Relaxed crystal structures

NaVF3 (Pnma), relaxed in r2SCAN:
{"group": "Pbnm", "cell": {"a": 5.438, "b": 5.685, "c": 7.821}, "sites": [["Na", "4c", 0.9819, 0.0614, 0.25], ["V", "4b", 0, 0.5, 0], ["F", "4c", 0.1187, 0.4486, 0.25], ["F", "8d", 0.6917, 0.3034, 0.062]]}

Na2VTeO6 (Ima2), relaxed in r2SCAN:
{"group": "Ima2", "cell": {"a": 7.234, "b": 10.007, "c": 7.064}, "sites": [["Na", "4a", 0, 0.5, 0.02], ["Na", "4b", 0.25, 0.2502, 0.2755], ["Te", "4a", 0, 0, 0.0241], ["V", "4b", 0.25, 0.7417, 0.2455], ["O", "4b", 0.25, 0.0771, 0.0256], ["O", "4b", 0.25, 0.6777, 0.0258], ["O", "8c", 0.0514, 0.8747, 0.2207], ["O", "8c", 0.0454, 0.8737, 0.8279]]}

Na3V2Te2O12 (P1), relaxed in r2SCAN:
{"group": "P1", "cell": {"a": 7.058, "b": 7.041, "c": 8.295, "alpha": 54.26, "beta": 91.05, "gamma": 60.7}, "sites": [["Na", "1a", 0.52, 0.02, 0.51], ["Na", "1a", -0.3998, 0.3849, -0.0021], ["Na", "1a", 1.0773, 0.4241, 0.5608], ["Te", "1a", 0.1318, -0.1747, 0.0599], ["Te", "1a", 0.6265, -0.1636, 0.0563], ["V", "1a", 0.592, 0.4183, 0.5705], ["V", "1a", 0.0838, 0.406, 0.9762], ["O", "1a", -0.0518, 0.6521, 0.7098], ["O", "1a", 0.8715, 0.8517, 0.1488], ["O", "1a", 0.3401, 0.5253, 0.3638], ["O", "1a", 0.4919, 0.6381, 0.6158], ["O", "1a", 0.052, 1.1244, 0.0651], ["O", "1a", 0.7177, 0.55, 0.3597], ["O", "1a", 0.9291, 0.1226, 0.7572], ["O", "1a", 0.5374, 0.1255, 0.7517], ["O", "1a", 0.8443, 0.5278, 0.0625], ["O", "1a", 0.4064, 0.1535, 0.0412], ["O", "1a", 0.2255, 0.5034, 1.0818], ["O", "1a", 0.3853, 0.8162, 0.9657]]}

NaAlVF6 (Imma), relaxed in r2SCAN:
{"group": "Imma", "cell": {"a": 6.886, "b": 7.18, "c": 10.168}, "sites": [["Na", "4b", 0, 0, 0.5], ["Al", "4a", 0, 0, 0], ["V", "4d", 0.25, 0.25, 0.75], ["F", "4e", 0, 0.25, 0.0365], ["F", "4e", 0, 0.25, 0.6373], ["F", "16j", 0.1875, 0.0357, 0.8802]]}

NaV2O5F (I212121), relaxed in r2SCAN:
{"group": "I2_12_12_1", "cell": {"a": 7.214, "b": 6.798, "c": 10.118}, "sites": [["Na", "4a", 0.5098, 0, 0.25], ["V", "4a", 0.0596, 0, 0.25], ["V", "4b", 0.25, 0.2856, 0], ["O", "4c", 0, 0.25, 0.2961], ["F", "4c", 0, 0.25, 0.9233], ["O", "8d", 0.2087, 0.0562, 0.1258], ["O", "8d", 0.8186, 0.062, 0.1163]]}

NaVTeO6 (Imma), relaxed in r2SCAN:
{"group": "Imma", "cell": {"a": 6.979, "b": 7.119, "c": 9.979}, "sites": [["Na", "4c", 0.25, 0.25, 0.25], ["V", "4d", 0.25, 0.25, 0.75], ["Te", "4a", 0, 0, 0], ["O", "4e", 0, 0.25, 0.082], ["O", "4e", 0, 0.25, 0.7031], ["O", "16j", 0.1973, 0.0582, 0.8755]]}
